Relaxed structures from a DFT study of self-trapped holes (a peroxide at charge +2) in amorphous In2O3

They can include metastable forms and reference structures, such as a clean host or a free molecule. Learned potentials proposed many of the starting structures, and made any amorphous part.

A periodic cell (72 In and 108 O atoms, charge +2), relaxed in r2SCAN:
180
Lattice="13.5484 0 0 0 13.5484 0 0 0 13.5484" pbc="T T T"
O 5.366 4.731 0.134
In 9.7 6.377 0.103
In 0.618 2.762 0.169
In 3.821 11.368 0.336
O 10.865 10.883 0.366
In 12.927 6.709 0.64
O 0.748 11.464 0.74
In 11.237 3.686 0.788
O 1.105 0.915 0.994
O 9.875 8.274 0.994
O 12.849 8.803 1.011
O 2.763 9.595 1.098
In 9.061 10.255 1.242
In 12.355 12.106 1.174
O 3.134 6.397 1.262
In 4.404 8.19 1.336
O 5.654 11.047 1.326
In 6.851 5.551 1.446
O 11.25 5.701 1.488
O 8.231 12.43 1.54
In 9.362 0.642 1.634
O 4.549 2.295 1.572
In 3.84 4.42 1.686
In 3.022 0.746 1.787
O 6.333 7.522 1.888
O 13.008 3.122 1.956
O 8.748 5.133 2.078
O 10.367 2.474 2.172
O 0.539 6.07 2.2
O 3.107 12.222 2.256
O 11.256 13.447 2.346
O 7.841 1.919 2.466
In 1.68 10.765 2.695
O 2.353 3.859 3.036
O 5.584 4.61 2.951
In 12.318 9.206 3.018
O 13.165 11.253 3.023
In 6.724 11.881 2.999
In 1.918 7.202 3.145
O 8.044 10.092 3.078
In 5.969 1.997 3.211
In 10.174 6.334 3.24
In 12.004 1.685 3.336
O 5.487 13.518 3.309
In 0.363 4.421 3.425
O 3.709 8.147 3.381
In 8.981 3.399 3.547
In 7.084 8.321 3.625
O 0.825 8.951 3.642
O 2.771 0.897 3.907
O 11.803 7.415 3.936
O 10.869 10.439 3.888
O 8.679 7.239 4.315
In 3.816 12.595 4.285
O 5.439 10.844 4.381
O 10.421 4.69 4.465
In 3.091 2.851 4.678
O 12.915 3.119 4.696
O 2.687 10.785 4.682
In 12.129 12.032 4.68
O 12.848 0.405 4.766
O 10.124 1.913 4.94
O 7.459 3.786 4.923
O 1.022 6.154 4.905
O 7.887 12.401 4.891
O 5.08 2.461 4.974
In 5.848 5.234 5.029
In 9.176 10.674 4.966
O 5.861 7.437 5.068
In 4.408 9.126 5.118
O 3.901 4.79 5.747
In 1.131 9.627 5.655
In 12.556 6.813 5.758
In 9.171 0.334 5.914
In 11.267 3.591 5.989
O 7.877 9.468 5.984
O 0.035 11.338 6.004
O 10.455 12.161 6.079
In 0.242 1.532 6.184
O 1.712 2.952 6.188
In 6.225 11.575 6.178
In 2.623 6.273 6.321
O 2.744 8.374 6.338
O 4.657 12.999 6.329
In 8.388 7.338 6.368
O 13.094 8.589 6.631
In 5.5 1.502 6.744
O 7.564 1.287 6.896
O 7.133 5.655 6.904
In 7.843 3.584 6.971
O 10.423 7.231 6.991
O 12.307 5.232 7.079
O 5.253 9.822 7.079
O 12.418 2.486 7.482
O 9.807 3.792 7.62
O 1.065 0.21 7.732
O 3.713 1.565 7.735
O 5.946 3.337 7.791
O 7.471 11.947 7.801
In 2.864 3.406 7.872
In 3.238 13.133 7.929
O 1.801 5.304 7.95
In 11.469 8.919 7.996
In 0.423 11.739 7.956
O 9.785 0.419 8.132
In 7.525 9.863 8.126
O 2.427 11.059 8.105
O 9.706 10.059 8.21
O 4.247 6.873 8.308
In 3.619 8.969 8.263
In 10.466 11.981 8.318
O 7.772 7.798 8.365
In 13.527 4.387 8.635
In 10.68 5.803 8.589
O 12.269 10.843 8.71
In 6.232 6.305 8.763
In 7.697 0.173 8.907
In 10.821 2.247 8.875
O 1.294 2.861 9.359
O 11.961 7.443 9.366
O 1.869 8.148 9.523
O 5.833 0.833 9.576
O 3.724 4.038 9.663
O 11.685 4.211 9.713
In 2.726 6.189 9.698
In 0.622 0.916 9.782
In 5.648 2.968 9.813
O 8.026 2.165 9.899
O 4.236 9.856 9.995
O 3.295 13.11 10.017
O 12.098 1.052 10.05
O 9.23 5.992 10.113
O 0.661 12.288 10.092
O 7.457 9.941 10.239
In 2.659 11.141 10.298
O 9.348 2.674 10.43
O 6.469 4.841 10.401
In 8.488 7.927 10.439
O 0.516 5.59 10.454
O 10.602 12.155 10.519
O 6.372 7.518 10.623
In 0.081 7.731 10.597
In 12.481 11.44 10.9
O 7.973 12.906 10.878
In 2.66 3.039 11.222
In 8.973 11.053 11.23
O 9.921 9.139 11.328
In 4.818 0.033 11.372
In 8.406 4.534 11.429
In 5.701 9.505 11.401
O 4.57 2.22 11.58
In 12.19 4.9 11.618
O 3.528 5.937 11.582
O 1.325 1.429 11.725
O 13.011 9.608 11.695
In 8.134 1.155 11.913
In 11.507 0.873 12.01
In 5.571 6.25 12.092
O 5.203 11.511 12.106
O 2.232 11.075 12.273
O 11.619 6.926 12.48
O 7.527 3.013 12.591
O 10.251 4.554 12.627
O 12.738 12.849 12.609
O 12.26 2.673 12.74
O 0.959 7.577 12.66
O 6.338 0.529 12.94
O 7.742 6.072 12.916
O 5.034 8.202 12.906
In 11.266 9.017 12.935
In 1.368 13.109 12.888
In 2.065 5.841 13.025
O 7.993 10.502 12.994
O 9.778 0.774 13.113
O 0.053 4.907 13.203
In 5.651 2.587 13.336
O 2.497 3.718 13.277
In 1.041 9.593 13.286
O 3.477 13.419 13.288
In 6.784 12.095 13.451

A periodic cell (72 In and 108 O atoms, charge +2), relaxed in HSE06:
180
Lattice="13.5484 0 0 0 13.5484 0 0 0 13.5484" pbc="T T T"
O 5.362 4.729 0.117
In 9.696 6.377 0.128
In 0.602 2.774 0.191
In 3.822 11.361 0.342
O 10.898 10.86 0.417
In 12.917 6.7 0.66
O 0.739 11.456 0.738
In 11.24 3.694 0.799
O 1.135 0.931 0.958
O 9.854 8.285 0.973
O 12.849 8.782 1.029
O 2.762 9.597 1.087
O 3.111 6.371 1.227
In 9.074 10.271 1.24
In 12.364 12.116 1.184
In 4.367 8.152 1.318
O 5.654 11.069 1.335
In 6.844 5.562 1.423
O 4.562 2.292 1.548
O 11.236 5.702 1.506
In 9.357 0.661 1.614
O 8.232 12.449 1.565
In 3.85 4.429 1.69
In 3.025 0.735 1.771
O 6.31 7.525 1.861
O 12.999 3.115 1.969
O 8.723 5.173 2.108
O 10.345 2.498 2.173
O 0.528 6.052 2.214
O 3.09 12.217 2.247
O 11.264 13.495 2.286
O 7.837 1.919 2.488
In 1.666 10.766 2.686
O 5.581 4.659 2.919
O 2.359 3.835 3.018
In 12.311 9.208 3.026
O 13.156 11.258 3.029
In 6.745 11.855 3.019
O 8.075 10.085 3.078
In 5.952 1.921 3.175
In 1.88 7.196 3.158
In 10.173 6.326 3.273
O 5.496 13.471 3.295
In 11.96 1.691 3.355
In 0.376 4.393 3.422
O 3.677 8.107 3.362
In 8.955 3.407 3.552
In 7.116 8.302 3.565
O 0.811 8.952 3.641
O 2.834 0.899 3.875
O 11.804 7.41 3.943
O 10.905 10.422 3.974
O 8.718 7.305 4.34
In 3.827 12.572 4.267
O 5.448 10.822 4.371
O 10.401 4.676 4.469
O 2.683 10.769 4.648
In 3.124 2.852 4.661
O 12.899 3.123 4.698
In 12.161 12.015 4.723
O 12.829 0.406 4.767
O 10.11 1.908 4.935
O 5.108 2.442 4.936
O 7.468 3.864 4.936
O 1.006 6.133 4.905
O 7.891 12.379 4.919
In 5.854 5.277 4.983
O 5.89 7.457 5.005
In 9.184 10.684 4.983
In 4.39 9.101 5.081
O 3.909 4.828 5.628
In 1.141 9.612 5.646
In 12.568 6.818 5.757
In 9.17 0.331 5.918
In 11.251 3.602 5.993
O 0.081 11.331 6.016
O 7.902 9.514 6.055
O 10.471 12.182 6.097
In 0.21 1.543 6.182
O 1.745 2.89 6.165
In 6.19 11.506 6.197
In 2.612 6.228 6.302
O 2.719 8.325 6.316
O 4.658 12.986 6.313
In 8.373 7.377 6.385
O 13.086 8.594 6.616
In 5.514 1.505 6.712
O 7.567 1.281 6.891
O 7.128 5.701 6.925
In 7.831 3.629 6.968
O 10.4 7.259 7.032
O 5.138 9.794 7.002
O 12.299 5.251 7.083
O 12.378 2.481 7.465
O 9.794 3.809 7.61
O 1.06 0.229 7.736
O 3.751 1.547 7.738
O 5.966 3.316 7.786
O 7.379 11.94 7.832
In 2.775 3.309 7.92
O 1.821 5.259 7.939
In 3.259 13.125 7.923
In 11.498 8.931 8.001
In 0.458 11.752 7.96
O 9.784 0.419 8.138
O 2.435 11.075 8.124
In 3.608 8.943 8.242
In 7.657 9.907 8.181
O 9.772 10.11 8.244
O 4.263 6.862 8.33
In 10.531 12.023 8.341
O 7.781 7.837 8.394
In 10.668 5.836 8.602
In 13.509 4.444 8.66
O 12.309 10.863 8.7
In 6.248 6.336 8.777
In 7.695 0.182 8.892
In 10.803 2.272 8.873
O 1.215 2.863 9.353
O 11.981 7.467 9.373
O 1.869 8.104 9.485
O 5.872 0.854 9.632
O 3.682 3.967 9.673
O 11.676 4.254 9.72
In 2.74 6.166 9.677
In 0.561 0.92 9.771
In 5.638 2.969 9.801
O 8.058 2.168 9.918
O 4.211 9.812 9.99
O 3.37 13.073 9.997
O 12.056 1.081 10.071
O 9.229 6.006 10.133
O 0.67 12.309 10.092
O 7.464 9.939 10.277
In 2.693 11.149 10.303
O 9.334 2.722 10.396
O 6.46 4.84 10.391
O 0.506 5.607 10.455
In 8.483 7.925 10.479
O 10.639 12.117 10.53
O 6.384 7.511 10.646
In 0.109 7.741 10.588
O 8.024 12.912 10.839
In 12.517 11.439 10.909
In 2.657 2.984 11.241
In 8.987 11.061 11.236
In 4.839 0.026 11.377
In 8.402 4.538 11.437
O 9.903 9.137 11.362
In 5.677 9.495 11.387
O 4.573 2.207 11.593
In 12.165 4.942 11.626
O 3.517 5.939 11.562
O 1.336 1.386 11.679
O 13.008 9.606 11.703
In 8.12 1.143 11.888
In 11.511 0.878 12.037
In 5.55 6.245 12.085
O 5.209 11.493 12.117
O 2.216 11.071 12.262
O 11.604 6.927 12.512
O 7.528 3 12.574
O 10.253 4.561 12.645
O 12.743 12.855 12.61
O 0.957 7.582 12.653
O 12.262 2.661 12.775
O 6.35 0.515 12.933
O 7.751 6.06 12.924
O 5.027 8.192 12.899
In 11.265 9.013 12.946
In 1.373 13.105 12.879
In 2.048 5.835 12.992
O 8.034 10.567 13.012
O 9.76 0.788 13.094
O 2.452 3.717 13.242
O 0.028 4.921 13.199
In 5.66 2.594 13.32
In 1.036 9.591 13.288
O 3.478 13.395 13.286
In 6.776 12.097 13.478

A periodic cell (72 In and 108 O atoms, charge +1, net moment 1 μB), relaxed in r2SCAN:
180
Lattice="13.5484 0 0 0 13.5484 0 0 0 13.5484" pbc="T T T"
In 0.509 2.6 0.122
O 5.277 4.713 0.084
In 9.634 6.353 0.138
In 3.887 11.313 0.35
O 10.997 10.855 0.549
In 12.856 6.661 0.648
In 11.265 3.659 0.727
O 0.78 11.392 0.759
O 1.088 0.783 0.961
O 12.87 8.747 1.032
O 9.85 8.268 1.073
O 2.784 9.549 1.121
O 3.065 6.34 1.214
In 12.451 12.21 1.225
In 4.333 8.081 1.299
O 5.725 11.081 1.344
In 6.794 5.491 1.355
In 9.164 10.348 1.386
O 4.484 2.284 1.517
O 11.194 5.661 1.513
In 9.327 0.729 1.607
In 3.013 0.693 1.747
In 3.762 4.385 1.657
O 8.269 12.473 1.663
O 6.27 7.455 1.829
O 13.002 3.069 1.954
O 8.668 5.239 2.114
O 0.534 6.025 2.142
O 10.326 2.549 2.182
O 3.148 12.179 2.242
O 11.257 13.532 2.321
O 7.796 2.005 2.458
In 1.683 10.763 2.694
O 5.542 4.555 2.888
O 2.279 3.828 3.007
In 12.289 9.281 2.981
In 6.712 11.952 3.043
O 8.009 10.133 3.133
O 13.183 11.317 3.077
In 5.91 2.078 3.173
In 10.129 6.427 3.232
In 1.824 7.198 3.159
O 5.462 0.038 3.285
In 11.952 1.729 3.375
In 0.296 4.413 3.396
O 3.666 8.041 3.37
In 8.938 3.474 3.538
In 7.074 8.313 3.483
O 0.786 8.974 3.646
O 2.739 0.865 3.847
O 10.819 10.512 3.837
O 11.802 7.464 3.875
O 8.745 7.49 4.337
O 5.385 10.881 4.347
In 3.817 12.606 4.275
O 10.306 4.8 4.508
In 2.976 2.811 4.64
O 12.85 3.178 4.715
O 2.654 10.783 4.672
In 12.115 12.065 4.727
O 12.775 0.457 4.835
O 4.979 2.489 4.941
O 7.373 3.853 4.899
O 0.922 6.133 4.881
O 10.065 1.992 4.957
In 5.77 5.3 4.955
O 5.905 7.488 4.996
In 4.312 9.123 5.046
In 9.154 10.735 4.979
O 7.835 12.438 4.969
O 3.818 4.839 5.569
In 12.493 6.891 5.722
In 1.081 9.671 5.674
In 9.151 0.383 5.923
In 11.224 3.679 5.988
O 0.021 11.397 6.069
O 10.433 12.207 6.08
O 1.701 2.719 6.234
O 7.855 9.668 6.157
In 6.158 11.458 6.204
In 2.531 6.225 6.303
O 2.631 8.319 6.291
O 4.666 13.067 6.289
In 0.075 1.418 6.418
In 8.283 7.494 6.365
O 13.023 8.653 6.606
In 5.497 1.582 6.674
O 7.535 1.341 6.927
In 7.808 3.719 6.932
O 7.093 5.778 6.888
O 5.006 9.799 6.936
O 10.344 7.408 7.012
O 12.229 5.349 7.066
O 12.336 2.655 7.55
O 9.745 3.93 7.595
O 1.395 0.258 7.759
O 5.957 3.411 7.77
In 2.723 3.215 7.941
O 1.753 5.194 7.913
In 0.464 11.842 8.02
O 7.098 11.97 7.96
In 3.38 13.107 7.952
O 9.704 0.499 8.137
O 4.013 1.584 8.132
In 11.478 9.002 8.057
In 3.535 8.939 8.214
O 2.429 11.047 8.154
O 12.508 13.475 8.23
O 4.208 6.842 8.288
In 7.768 10.028 8.291
O 7.789 7.923 8.409
O 9.845 10.36 8.377
In 10.793 12.233 8.382
In 10.602 5.913 8.536
In 13.424 4.405 8.615
In 6.223 6.392 8.757
In 7.724 0.177 8.864
O 12.478 10.699 8.879
In 10.622 2.398 8.959
O 1.158 2.829 9.38
O 11.92 7.468 9.393
O 1.841 8.089 9.461
In 0.466 0.884 9.742
O 3.578 4.018 9.677
O 11.577 4.319 9.692
In 2.689 6.131 9.66
In 5.486 3.033 9.765
O 4.241 9.738 9.973
O 3.666 12.948 9.988
O 6.363 1.159 10.084
O 9.199 6.017 10.117
O 11.986 1.284 10.155
O 9.039 2.576 10.326
In 2.762 11.115 10.318
O 0.822 12.34 10.25
O 6.408 4.854 10.361
O 0.461 5.605 10.433
O 7.526 9.938 10.377
In 8.488 7.93 10.535
O 6.369 7.518 10.629
In 0.085 7.758 10.562
O 10.799 12.27 10.67
O 8.126 12.882 10.777
In 12.634 11.364 10.943
In 2.557 2.975 11.237
In 9.105 11.098 11.249
In 8.414 4.438 11.332
O 9.991 9.165 11.342
In 5.689 9.483 11.396
In 4.89 0.037 11.487
In 12.065 5.071 11.548
O 4.468 2.203 11.595
O 3.461 5.926 11.57
In 8.066 1.236 11.713
O 1.271 1.361 11.694
O 13.045 9.539 11.763
In 11.321 0.607 12.021
In 5.52 6.215 12.043
O 5.294 11.466 12.154
O 2.299 10.976 12.292
O 11.515 6.954 12.527
O 7.478 3.042 12.605
O 10.224 4.544 12.608
O 12.773 12.78 12.647
O 0.901 7.5 12.664
In 1.393 13.021 12.813
O 12.131 2.347 12.868
O 7.713 6.043 12.877
O 5.006 8.168 12.886
O 6.381 0.516 12.973
In 1.967 5.761 12.991
In 11.255 9.035 13.014
O 9.571 0.651 13.082
O 8.214 10.608 13.078
O 13.389 4.801 13.164
In 5.625 2.575 13.308
O 2.347 3.672 13.268
In 1.068 9.517 13.322
O 3.488 13.361 13.264
In 6.894 12.104 13.492

A periodic cell (72 In and 108 O atoms, charge +1, net moment 1 μB), relaxed in HSE06:
180
Lattice="13.5484 0 0 0 13.5484 0 0 0 13.5484" pbc="T T T"
In 0.51 2.649 0.15
O 5.293 4.725 0.088
In 9.645 6.351 0.135
In 3.867 11.325 0.353
O 10.968 10.826 0.565
In 11.249 3.66 0.748
In 12.865 6.66 0.664
O 0.751 11.396 0.763
O 1.123 0.84 0.941
O 9.816 8.273 1.015
O 12.855 8.738 1.05
O 2.777 9.566 1.1
O 3.057 6.331 1.194
In 12.413 12.174 1.227
In 4.314 8.077 1.294
In 9.112 10.316 1.326
O 5.702 11.104 1.349
In 6.805 5.527 1.361
O 4.509 2.293 1.505
O 11.187 5.669 1.512
In 9.327 0.718 1.585
In 3.021 0.701 1.739
In 3.796 4.411 1.672
O 8.253 12.474 1.652
O 6.258 7.48 1.843
O 12.989 3.077 1.974
O 8.664 5.228 2.13
O 10.313 2.541 2.183
O 0.508 6.03 2.191
O 3.112 12.189 2.237
O 11.257 0.001 2.274
O 7.805 1.972 2.494
In 1.659 10.767 2.688
O 5.551 4.608 2.879
O 2.304 3.832 3.004
In 12.281 9.261 3.007
In 5.908 1.993 3.143
O 8.044 10.109 3.121
O 13.161 11.31 3.079
In 6.73 11.912 3.052
In 1.802 7.199 3.181
In 10.133 6.378 3.261
O 5.471 13.531 3.276
In 11.926 1.718 3.384
In 0.319 4.385 3.404
O 3.628 8.053 3.352
In 8.926 3.454 3.55
In 7.096 8.3 3.496
O 0.773 8.975 3.656
O 2.802 0.887 3.829
O 11.782 7.446 3.904
O 10.876 10.461 3.969
In 3.817 12.59 4.256
O 8.722 7.416 4.355
O 5.394 10.859 4.352
O 10.334 4.743 4.493
In 3.036 2.832 4.628
O 2.648 10.778 4.648
O 12.863 3.155 4.725
O 12.775 0.445 4.83
In 12.14 12.042 4.774
O 5.032 2.479 4.91
O 7.404 3.914 4.923
In 5.789 5.324 4.93
O 0.938 6.125 4.9
O 10.069 1.969 4.961
O 5.876 7.493 4.96
In 4.306 9.109 5.034
In 9.163 10.743 5
O 7.837 12.411 4.972
O 3.847 4.862 5.543
In 12.524 6.878 5.73
In 1.093 9.66 5.672
In 9.15 0.375 5.935
In 11.225 3.665 6.001
O 0.05 11.379 6.09
O 10.433 12.224 6.091
O 1.754 2.724 6.206
O 7.882 9.64 6.156
In 6.128 11.448 6.21
In 0.101 1.479 6.35
In 2.548 6.211 6.307
O 2.633 8.304 6.293
O 4.643 13.053 6.279
In 8.319 7.488 6.392
O 13.032 8.641 6.6
In 5.501 1.582 6.659
O 7.518 1.304 6.91
In 7.807 3.751 6.944
O 7.098 5.803 6.917
O 4.977 9.792 6.922
O 12.235 5.344 7.072
O 10.348 7.394 7.055
O 12.349 2.646 7.542
O 9.748 3.909 7.598
O 1.34 0.267 7.743
O 5.982 3.38 7.778
O 1.772 5.181 7.913
O 7.1 11.947 7.942
In 3.339 13.124 7.929
In 2.703 3.195 7.957
In 0.46 11.836 8.035
O 9.676 0.487 8.148
O 3.992 1.579 8.068
In 11.504 8.997 8.056
In 3.532 8.941 8.224
O 2.43 11.071 8.171
O 4.222 6.854 8.312
In 7.792 10.026 8.283
O 9.859 10.337 8.35
O 12.445 13.468 8.26
O 7.788 7.935 8.422
In 10.75 12.219 8.417
In 13.428 4.416 8.628
In 10.624 5.917 8.568
In 7.694 0.165 8.846
In 6.23 6.418 8.772
O 12.474 10.701 8.874
In 10.626 2.384 8.966
O 1.142 2.829 9.374
O 11.942 7.481 9.401
O 1.837 8.06 9.446
In 0.447 0.889 9.731
O 3.572 3.984 9.686
O 11.593 4.324 9.706
In 2.701 6.125 9.655
In 5.5 3.053 9.77
O 4.205 9.731 9.996
O 3.694 12.961 9.96
O 6.362 1.175 10.066
O 11.969 1.232 10.13
O 9.204 6.028 10.128
O 0.801 12.343 10.218
O 9.065 2.595 10.34
In 2.775 11.155 10.324
O 6.412 4.87 10.355
O 0.461 5.606 10.437
O 7.513 9.948 10.363
In 8.486 7.939 10.532
O 6.383 7.527 10.649
In 0.101 7.754 10.569
O 10.785 12.222 10.674
O 8.133 12.898 10.749
In 12.632 11.372 10.938
In 2.556 2.939 11.236
In 8.427 4.443 11.337
In 9.078 11.103 11.25
O 9.95 9.165 11.373
In 5.679 9.49 11.391
In 4.886 0.046 11.481
O 4.472 2.2 11.592
In 12.079 5.06 11.571
O 3.475 5.949 11.555
In 8.077 1.238 11.689
O 1.281 1.329 11.656
O 13.033 9.549 11.767
In 11.357 0.658 12.033
In 5.526 6.228 12.05
O 5.268 11.467 12.157
O 2.261 11.015 12.283
O 11.532 6.947 12.539
O 7.466 3.036 12.565
O 10.236 4.549 12.62
O 0.914 7.519 12.665
O 12.76 12.789 12.651
In 1.377 13.042 12.835
O 6.382 0.523 12.947
O 12.156 2.398 12.875
O 7.725 6.03 12.896
O 5.023 8.173 12.895
In 1.982 5.775 12.964
In 11.252 9.022 13.008
O 9.593 0.695 13.063
O 8.164 10.647 13.059
O 2.333 3.681 13.222
O 13.417 4.836 13.175
In 5.627 2.595 13.286
In 1.054 9.535 13.317
O 3.484 13.361 13.269
In 6.852 12.126 13.507
